Relaxed point defects in Zn2Sn2As3N (C2)

Each is one defect in a periodic cell, named by the atoms that it adds and removes. Nearby atoms may have rearranged, and its site needn't be the most stable one. Unless it was free, the lattice is the bulk crystal's, which may come from another functional.

Al in place of one Zn atom (AlAs18N6Sn12Zn11, charge +1), loosely relaxed in r2SCAN:
48
Lattice="-3.7019 8.431 -4.9869 3.7019 8.431 4.9869 4.9514 0 -9.9926" pbc="T T T"
As 2.376 6.794 -11.08
As 2.39 12.425 -11.068
Al 0.546 8.409 -10.91
As 4.949 4.075 -9.969
Zn 3.187 11.229 -9.074
Zn 3.17 5.611 -9.024
As 1.325 9.604 -8.909
Sn 5.443 2.386 -8.002
Sn 5.429 8.021 -8.004
Sn 5.403 13.634 -8.049
N 3.715 6.829 -7.497
N 3.711 12.428 -7.507
N 3.744 1.122 -7.381
Sn 2.007 8.006 -6.957
Sn 1.999 13.62 -7.008
Sn 1.995 2.39 -6.943
As -0.103 6.804 -6.079
As 6.093 9.601 -6.057
As -0.092 12.41 -6.079
Zn 4.262 5.617 -5.953
Zn -1.921 8.434 -5.95
Zn 4.263 11.229 -5.958
As 2.463 4.102 -5.004
As 2.469 9.715 -5.008
As 2.466 15.33 -5.029
Zn 0.671 5.633 -4.046
Zn 6.873 8.41 -4.033
Zn 0.696 11.247 -4.046
As 5.032 6.8 -3.927
As -1.124 9.606 -3.919
As 5.063 12.399 -3.926
Sn 2.917 2.414 -3.043
Sn 2.93 8.019 -3.034
Sn 2.969 13.635 -3.021
N 1.229 1.209 -2.506
N 1.221 6.826 -2.491
N 1.25 12.458 -2.507
Sn -0.477 2.398 -1.956
Sn -0.459 8.049 -1.962
Sn -0.462 13.646 -1.98
As 3.592 9.608 -1.095
Zn 1.788 5.617 -0.953
Zn 1.794 11.266 -0.946
As 0.022 9.714 0.016
As -0.001 15.335 -0.007
Zn 4.366 8.444 0.936
As 2.567 6.793 1.072
As 2.567 12.425 1.096

Al in place of one Zn atom (AlAs18N6Sn12Zn11, charge +1), relaxed in HSE06:
48
Lattice="-3.7019 8.431 -4.9869 3.7019 8.431 4.9869 4.9514 0 -9.9926" pbc="T T T"
As 2.39 6.792 -11.105
As 2.399 12.427 -11.087
Al 0.545 8.412 -10.916
As 4.945 4.052 -9.967
Zn 3.186 11.233 -9.075
Zn 3.169 5.617 -9.027
As 1.312 9.603 -8.888
Sn 5.396 13.628 -8.051
Sn 5.441 2.383 -7.999
Sn 5.433 8.017 -8.003
N 3.718 6.85 -7.501
N 3.707 12.448 -7.506
N 3.749 1.136 -7.376
Sn 2.011 8.001 -6.963
Sn 2.002 13.621 -7.01
Sn 1.996 2.378 -6.942
As -0.089 6.802 -6.098
As 6.102 9.602 -6.074
As -0.08 12.412 -6.102
Zn 4.258 5.623 -5.954
Zn 4.26 11.234 -5.955
Zn -1.921 8.439 -5.943
As 2.463 4.08 -5.006
As 2.469 9.691 -5.008
As 2.459 15.313 -5.03
Zn 0.7 11.253 -4.05
Zn 0.673 5.634 -4.043
Zn 6.874 8.41 -4.036
As 5.018 6.802 -3.913
As -1.132 9.608 -3.898
As 5.057 12.393 -3.905
Sn 2.912 2.413 -3.041
Sn 2.925 8.016 -3.035
Sn 2.973 13.633 -3.025
N 1.229 1.234 -2.495
N 1.221 6.846 -2.489
N 1.252 12.484 -2.513
Sn -0.477 2.398 -1.955
Sn -0.455 8.049 -1.961
Sn -0.459 13.642 -1.978
As 3.599 9.602 -1.11
Zn 1.785 5.621 -0.95
Zn 1.792 11.271 -0.954
As 0.026 9.694 0.018
As -0.002 15.312 -0.007
Zn 4.367 8.454 0.946
As 2.561 6.791 1.092
As 2.556 12.42 1.111

Al in place of one Zn atom (AlAs18N6Sn12Zn11, atomic moments summing to 0.6 μB), loosely relaxed in HSE06:
48
Lattice="-3.7019 8.431 -4.9869 3.7019 8.431 4.9869 4.9514 0 -9.9926" pbc="T T T"
As 2.382 6.791 -11.114
As 2.39 12.41 -11.105
Al 0.541 8.414 -10.927
As 4.952 4.082 -9.985
Zn 3.173 11.24 -9.069
Zn 3.161 5.619 -9.026
As 1.308 9.6 -8.892
Sn 5.393 13.638 -8.072
Sn 5.425 2.382 -8.035
Sn 5.429 8.016 -8.018
N 3.717 6.848 -7.505
N 3.708 12.458 -7.512
N 3.745 1.129 -7.383
Sn 2.012 8 -6.958
Sn 2.006 13.629 -6.994
Sn 2.001 2.377 -6.927
As -0.093 6.789 -6.107
As 6.099 9.596 -6.079
As -0.082 12.409 -6.106
Zn 4.262 5.616 -5.968
Zn -1.909 8.441 -5.96
Zn 4.27 11.242 -5.969
As 2.449 4.102 -5.008
As 2.466 9.716 -5.027
As 2.46 15.339 -5.032
Zn 0.661 5.641 -4.031
Zn 6.865 8.407 -4.026
Zn 0.687 11.255 -4.042
As 5.016 6.792 -3.916
As -1.127 9.602 -3.9
As 5.062 12.385 -3.899
Sn 2.907 2.422 -3.06
Sn 2.918 8.026 -3.061
Sn 2.962 13.629 -3.047
N 1.228 1.238 -2.501
N 1.218 6.859 -2.494
N 1.243 12.483 -2.513
Sn -0.461 13.64 -1.963
Sn -0.474 2.404 -1.946
Sn -0.455 8.058 -1.945
As 3.584 9.599 -1.12
Zn 1.793 5.629 -0.971
Zn 1.793 11.273 -0.967
As 0.023 9.716 0.025
As -0.003 15.336 -0.016
Zn 4.356 8.46 0.95
As 2.566 6.781 1.092
As 2.553 12.417 1.112
